Relaxed point defects in Si8Ge (F-43m)

Each is one defect in a periodic cell, named by the atoms that it adds and removes. Nearby atoms may have rearranged, and its site needn't be the most stable one. Unless it was free, the lattice is the bulk crystal's, which may come from another functional.

One interstitial Si atom (Ge6Si49, charge -1, atomic moments summing to 0.3 μB), loosely relaxed in r2SCAN:
55
Lattice="-8.1986 0 8.1986 0 8.1986 8.1986 -8.1986 8.1986 0" pbc="T T T"
Si -2.737 2.742 0.022
Si -8.195 8.192 0.017
Si -5.478 5.456 0.063
Si -10.93 8.199 2.737
Si -5.445 2.732 2.779
Si -8.189 5.462 2.755
Si -2.714 5.457 2.779
Si -8.2 10.933 2.755
Si -4.06 4.083 4.103
Si -6.762 6.799 4.051
Si -9.579 9.578 4.08
Ge -8.134 8.176 5.402
Si -5.435 5.442 5.459
Si -10.954 5.472 5.482
Si -2.729 8.197 5.493
Si -10.926 10.927 5.485
Si -5.467 10.94 5.515
Si -8.212 13.651 5.52
Si -6.817 4.083 6.807
Si -9.563 6.813 6.78
Si -4.078 6.802 6.829
Si -12.394 9.607 6.784
Si -6.835 9.59 6.835
Si -9.575 12.294 6.852
Si -11.878 7.267 7.528
Ge -10.118 9.097 7.56
Ge -8.213 5.468 8.218
Ge -5.455 8.203 8.21
Si -13.676 10.929 8.233
Si -10.924 13.658 8.222
Ge -8.155 10.981 8.283
Si -9.58 4.086 9.599
Si -6.815 6.814 9.594
Si -15.034 9.561 9.584
Si -4.083 9.585 9.596
Si -12.301 12.293 9.583
Si -6.785 12.322 9.631
Si -9.556 15.026 9.583
Si -12.34 6.775 9.679
Si -9.54 9.645 9.729
Si -13.647 8.22 10.954
Ge -8.194 8.173 10.987
Si -10.963 10.958 10.998
Si -13.668 13.655 10.958
Si -12.308 9.575 12.343
Si -6.808 9.559 12.326
Si -15.036 12.297 12.332
Si -9.58 12.322 12.309
Si -12.302 15.032 12.288
Si -9.575 6.8 12.358
Si -8.201 10.93 13.66
Si -13.688 16.363 13.684
Si -9.559 9.572 15.046
Si -12.312 12.32 15.065
Si -15.031 14.998 15.065

One interstitial Si atom (Ge24Si193, charge +2), relaxed in r2SCAN:
217
Lattice="0 16.3973 0 -16.3973 0 0 0 0 16.3973" pbc="T T T"
Ge -10.951 0 -0.001
Si 0.001 0.001 -0.001
Ge -0.001 5.446 -0.001
Si -8.199 8.199 -0.001
Si -15.032 1.365 1.364
Si -9.586 1.38 1.381
Si -4.077 1.386 1.384
Si -12.299 4.099 1.36
Si -6.811 4.114 1.378
Si -1.386 4.076 1.386
Si -15.018 6.811 1.38
Si -9.564 6.833 1.362
Si -4.115 6.81 1.38
Si -12.284 9.587 1.379
Si -6.833 9.565 1.361
Si -1.38 9.583 1.38
Si -15.012 12.321 1.384
Si -9.588 12.283 1.38
Si -4.099 12.299 1.358
Si -12.322 15.011 1.385
Si -6.814 15.017 1.379
Si -1.366 15.032 1.363
Si -13.666 0.001 2.729
Ge -8.198 0 2.743
Si -2.73 0.002 2.728
Si -10.945 2.732 2.728
Si -5.46 2.738 2.734
Si 0.001 2.732 2.73
Si -13.666 5.453 2.728
Si -8.201 5.458 2.719
Si -2.737 5.46 2.735
Si -10.939 8.196 2.719
Si -5.458 8.204 2.719
Ge 0 8.199 2.743
Si -13.66 10.939 2.734
Si -8.194 10.94 2.719
Si -2.73 10.947 2.727
Si -10.937 13.661 2.735
Si -5.45 13.668 2.726
Si 0.001 13.667 2.728
Si -12.297 1.362 4.098
Si -6.81 1.38 4.113
Si -1.384 1.385 4.075
Si -15.036 4.1 4.098
Si -9.558 4.081 4.081
Si -4.086 4.085 4.085
Si -12.317 6.84 4.08
Si -6.787 6.788 4.05
Si -1.381 6.809 4.115
Si -15.017 9.587 4.113
Si -9.61 9.61 4.05
Si -4.08 9.558 4.079
Si -12.312 12.312 4.085
Si -6.84 12.318 4.079
Si -1.36 12.298 4.097
Si -15.013 15.014 4.075
Si -9.589 15.017 4.115
Si -4.1 15.038 4.097
Ge 0 0.001 5.444
Si -13.666 2.731 5.449
Si -10.993 5.405 5.4
Si -5.444 5.444 5.44
Ge -8.199 8.198 5.366
Si -10.953 10.954 5.44
Si -5.402 10.996 5.4
Si -2.728 13.67 5.447
Si -10.931 0.001 5.466
Si -5.465 0.002 5.465
Si -8.2 2.724 5.457
Si -2.735 2.737 5.456
Si 0.001 5.467 5.466
Si -13.675 8.198 5.457
Si -2.722 8.202 5.456
Si -16.395 10.932 5.464
Si -13.661 13.663 5.456
Si -8.196 13.675 5.457
Si -15.016 1.382 6.812
Si -9.563 1.364 6.832
Si -4.112 1.381 6.809
Si -12.317 4.082 6.838
Si -6.786 4.053 6.786
Si -1.38 4.113 6.809
Si -15.034 6.835 6.833
Si -9.629 6.769 6.767
Si -4.054 6.786 6.785
Si -12.344 9.612 6.786
Si -6.764 9.634 6.762
Si -1.363 9.564 6.831
Si -15.017 12.285 6.809
Si -9.612 12.344 6.786
Si -4.079 12.318 6.837
Si -12.285 15.017 6.809
Si -6.834 15.035 6.831
Si -1.38 15.017 6.813
Ge -13.654 0 8.196
Si -8.198 0.001 8.197
Ge -2.745 0 8.196
Si -10.94 2.721 8.192
Si -5.457 2.722 8.199
Ge -0.001 2.743 8.197
Ge -8.199 5.367 8.198
Si -13.676 5.458 8.193
Si -2.721 5.458 8.198
Ge -11.03 8.198 8.198
Si -8.194 8.199 8.198
Ge -5.368 8.198 8.198
Si 0 8.199 8.197
Si -13.676 10.94 8.198
Si -2.721 10.939 8.192
Ge -8.199 11.029 8.198
Si -10.94 13.676 8.198
Si -5.458 13.677 8.191
Ge 0 13.653 8.197
Si -12.283 1.38 9.587
Si -6.833 1.363 9.561
Si -1.382 1.38 9.586
Si -9.613 4.049 9.612
Si -15.018 4.114 9.587
Si -4.082 4.083 9.557
Si -12.348 6.785 9.612
Si -6.768 6.767 9.629
Si -1.364 6.832 9.562
Si -15.035 9.565 9.562
Si -9.63 9.629 9.627
Si -4.051 9.61 9.61
Si -12.315 12.314 9.556
Si -6.787 12.348 9.609
Si -1.381 12.282 9.587
Si -15.017 15.016 9.586
Si -9.565 15.034 9.561
Si -4.116 15.017 9.587
Si -10.93 0 10.929
Si -5.467 0.001 10.929
Si -13.661 2.737 10.936
Si -8.194 2.72 10.938
Si -2.732 2.732 10.942
Si 0.001 5.467 10.929
Si -13.678 8.204 10.937
Si -2.72 8.195 10.937
Si 0 10.931 10.929
Si -5.443 10.955 10.949
Si -13.665 13.666 10.942
Si -8.203 13.678 10.937
Si -2.737 13.66 10.936
Ge -0.001 0 10.95
Si -10.956 5.441 10.951
Si -5.402 5.406 10.991
Ge -8.2 8.198 11.029
Si -10.991 10.995 10.99
Si -15.013 1.385 12.319
Si -9.588 1.38 12.283
Si -4.098 1.361 12.297
Si -12.313 4.085 12.312
Si -6.841 4.082 12.315
Si -1.362 4.098 12.297
Si -15.018 6.81 12.283
Si -9.615 6.784 12.344
Si -4.082 6.84 12.315
Si -12.315 9.557 12.314
Si -6.785 9.611 12.343
Si -1.38 9.587 12.283
Si -15.036 12.299 12.296
Si -9.558 12.316 12.315
Si -4.088 12.311 12.311
Si -12.3 15.036 12.297
Si -6.811 15.018 12.283
Si -1.387 15.011 12.32
Si -13.666 0.002 13.664
Ge -8.199 0 13.652
Si -2.731 0 13.665
Si -10.938 2.736 13.66
Si -5.452 2.731 13.663
Si 0.001 2.733 13.664
Si -13.662 5.459 13.66
Si -8.196 5.459 13.674
Si -2.73 5.453 13.664
Si -10.939 8.203 13.675
Si -5.459 8.196 13.674
Ge -0.001 8.2 13.652
Si -13.666 10.945 13.663
Si -8.201 10.939 13.673
Si -2.735 10.94 13.658
Si -10.945 13.667 13.663
Si -5.459 13.663 13.658
Si 0 13.666 13.664
Si -12.32 1.384 15.013
Si -6.813 1.382 15.014
Si -1.364 1.365 15.031
Si -15.014 4.077 15.013
Si -9.588 4.114 15.016
Si -4.099 4.099 15.034
Si -12.284 6.809 15.016
Si -6.834 6.834 15.034
Si -1.382 6.811 15.017
Si -15.015 9.585 15.014
Si -9.564 9.564 15.034
Si -4.114 9.588 15.014
Si -12.299 12.299 15.034
Si -6.81 12.283 15.014
Si -1.384 12.32 15.012
Si -15.033 15.033 15.031
Si -9.587 15.015 15.016
Si -4.078 15.013 15.012
Ge -5.446 0.001 16.395
Si -13.666 2.732 16.394
Ge -8.199 2.744 16.395
Si -2.731 2.731 16.395
Si -10.931 5.467 16.395
Si -5.466 5.466 16.395
Ge -13.654 8.198 16.395
Ge -2.745 8.201 16.395
Si -10.932 10.932 16.395
Si -5.466 10.932 16.393
Ge 0.001 10.951 16.395
Si -13.666 13.667 16.395
Ge -8.197 13.652 16.394
Si -2.73 13.667 16.393

One Si vacancy (Ge24Si191, charge +2), relaxed in r2SCAN:
215
Lattice="0 16.3973 0 -16.3973 0 0 0 0 16.3973" pbc="T T T"
Ge -10.954 0.003 0.001
Si 0.001 0.002 -0.001
Si -13.664 2.734 -0.002
Si -2.731 2.732 -0.001
Ge -16.395 5.445 0.001
Si -5.466 5.468 -0.001
Ge -2.759 8.199 0.009
Si -10.931 10.932 -0.001
Si -5.47 10.928 0.008
Ge -0.006 10.948 -0.001
Ge -8.199 13.639 0.009
Si -13.667 13.667 -0.001
Si -2.735 13.663 0.002
Ge -5.451 16.392 0
Si -15.029 1.369 1.366
Si -9.579 1.392 1.392
Si -4.078 1.383 1.383
Si -12.292 4.106 1.362
Si -6.805 4.111 1.376
Si -1.386 4.08 1.388
Si -15.006 6.82 1.392
Si -9.564 6.834 1.358
Si -4.136 6.807 1.403
Si -12.287 9.593 1.376
Si -6.844 9.554 1.373
Si -1.392 9.584 1.388
Si -15.015 12.32 1.383
Si -9.592 12.262 1.403
Si -4.103 12.295 1.369
Si -12.319 15.013 1.388
Si -6.814 15.006 1.388
Si -1.365 15.033 1.364
Si -13.666 0.002 2.734
Ge -8.199 -0.001 2.747
Si -10.952 2.749 2.746
Si -5.456 2.738 2.737
Si 0.001 2.732 2.733
Si -13.649 5.447 2.746
Si -8.199 5.458 2.713
Si -2.74 5.459 2.74
Si -10.941 8.199 2.713
Ge -0.002 8.199 2.747
Si -13.66 10.942 2.738
Si -2.747 10.937 2.744
Si -10.94 13.658 2.74
Si -5.461 13.651 2.745
Si -0.003 13.666 2.732
Si -2.732 16.395 2.732
Si -5.491 8.203 2.756
Si -8.196 10.907 2.756
Si -12.293 1.368 4.104
Si -6.806 1.38 4.112
Si -1.386 1.386 4.078
Si -15.031 4.105 4.103
Si -9.539 4.115 4.111
Si -4.091 4.09 4.091
Si -6.843 6.768 4.11
Si -1.386 6.812 4.118
Si -12.284 6.859 4.111
Si -15.019 9.592 4.112
Si -9.631 9.555 4.11
Si -4.108 9.554 4.108
Si -12.308 12.307 4.091
Si -6.844 12.291 4.109
Si -1.369 12.297 4.099
Si -15.012 15.012 4.078
Si -9.586 15.012 4.118
Si -4.101 15.029 4.1
Ge -16.393 0.005 5.446
Si -13.644 2.754 5.448
Si -10.932 5.466 5.443
Si -10.929 -0.001 5.466
Si -5.465 0 5.465
Si -8.195 2.72 5.46
Si -2.738 2.741 5.459
Si -5.438 5.449 5.458
Si -0.002 5.469 5.465
Si -13.679 8.203 5.46
Ge -8.233 8.166 5.491
Si -2.728 8.198 5.467
Si -5.478 10.92 5.453
Si -0.001 10.934 5.465
Si -10.949 10.959 5.458
Si -13.657 13.66 5.459
Si -8.201 13.67 5.467
Si -2.747 13.651 5.457
Si -15.002 1.396 6.813
Si -9.564 1.365 6.832
Si -4.129 1.396 6.806
Si -12.272 4.127 6.85
Si -6.829 4.098 6.783
Si -1.383 4.119 6.811
Si -15.034 6.834 6.832
Si -4.072 6.813 6.813
Si -12.3 9.568 6.784
Si -1.366 9.568 6.832
Si -15.001 12.269 6.806
Si -9.586 12.326 6.813
Si -4.112 12.286 6.838
Si -12.279 15.015 6.811
Si -6.831 15.032 6.832
Si -1.386 15.012 6.808
Si -6.837 9.56 6.857
Ge -13.647 0.004 8.196
Si -8.198 -0.001 8.194
Ge -2.752 0.006 8.204
Si -10.93 2.728 8.196
Si -5.478 2.746 8.212
Ge -16.394 2.751 8.196
Si -13.671 5.468 8.197
Ge -8.209 5.493 8.165
Si -2.725 5.468 8.196
Ge -10.905 8.189 8.165
Ge -5.428 8.2 8.208
Si -0.002 8.2 8.193
Si -13.653 10.92 8.212
Si -2.731 10.934 8.198
Ge -8.198 10.969 8.207
Ge -16.392 13.646 8.203
Si -10.93 13.673 8.196
Si -5.464 13.667 8.198
Si -12.28 1.386 9.587
Si -6.839 1.368 9.559
Si -1.384 1.389 9.583
Si -15.013 4.118 9.587
Si -9.605 4.113 9.553
Si -4.098 4.106 9.557
Si -12.285 6.793 9.553
Si -6.825 6.845 9.571
Si -1.363 6.835 9.563
Si -15.031 9.559 9.559
Si -9.553 9.573 9.571
Si -4.068 9.595 9.593
Si -12.292 12.3 9.557
Si -6.804 12.329 9.593
Si -1.385 12.278 9.586
Si -15.008 15.014 9.583
Si -9.563 15.035 9.564
Si -4.121 15.013 9.586
Si -10.927 0.005 10.928
Si -5.468 0.003 10.931
Ge 0.001 0.001 10.946
Si -13.656 2.743 10.937
Si -2.74 2.744 10.939
Si -8.189 2.752 10.911
Si -5.467 5.446 10.929
Si -16.393 5.471 10.928
Si -10.938 5.46 10.948
Si -13.646 8.209 10.911
Si -2.728 8.199 10.931
Si -10.951 10.932 10.929
Si -5.456 10.942 10.941
Si 0.002 10.931 10.932
Si -13.654 13.658 10.939
Si -8.199 13.67 10.931
Si -2.74 13.658 10.94
Ge -8.194 8.204 10.966
Si -15.01 1.388 12.316
Si -9.586 1.401 12.264
Si -4.099 1.367 12.296
Si -12.302 4.096 12.3
Si -6.838 4.104 12.295
Si -1.362 4.103 12.295
Si -14.997 6.812 12.264
Si -9.585 6.813 12.323
Si -4.107 6.842 12.29
Si -12.294 9.56 12.295
Si -6.805 9.593 12.326
Si -1.385 9.587 12.28
Si -15.031 12.299 12.296
Si -9.556 12.292 12.29
Si -4.098 12.3 12.302
Si -12.295 15.036 12.295
Si -6.811 15.013 12.28
Si -1.386 15.012 12.317
Ge -8.198 0.007 13.641
Ge -16.391 8.2 13.641
Si -13.663 0.003 13.663
Si -2.732 0.001 13.665
Si -16.395 2.735 13.663
Si -10.937 2.743 13.653
Si -5.459 2.74 13.655
Si -13.655 5.461 13.653
Si -8.199 5.467 13.666
Si -2.742 5.455 13.652
Si -10.93 8.2 13.666
Si -5.464 8.201 13.667
Si -13.658 10.939 13.655
Si -8.197 10.935 13.667
Si -2.742 10.938 13.661
Si -10.943 13.656 13.652
Si -5.46 13.656 13.661
Si -0.001 13.666 13.665
Si -12.316 1.39 15.009
Si -6.812 1.384 15.011
Si -1.363 1.368 15.03
Si -15.008 4.082 15.009
Si -9.584 4.119 15.009
Si -4.099 4.1 15.031
Si -12.279 6.813 15.008
Si -6.832 6.834 15.03
Si -1.388 6.819 15.014
Si -15.014 9.586 15.01
Si -9.564 9.567 15.03
Si -4.123 9.585 15.018
Si -12.298 12.299 15.032
Si -6.813 12.275 15.018
Si -1.388 12.321 15.011
Si -15.03 15.035 15.03
Si -9.579 15.01 15.013
Si -4.077 15.01 15.011
Ge -8.201 2.747 16.394
Si -10.929 5.469 16.39
Ge -13.651 8.197 16.393
Si -8.2 8.198 16.391
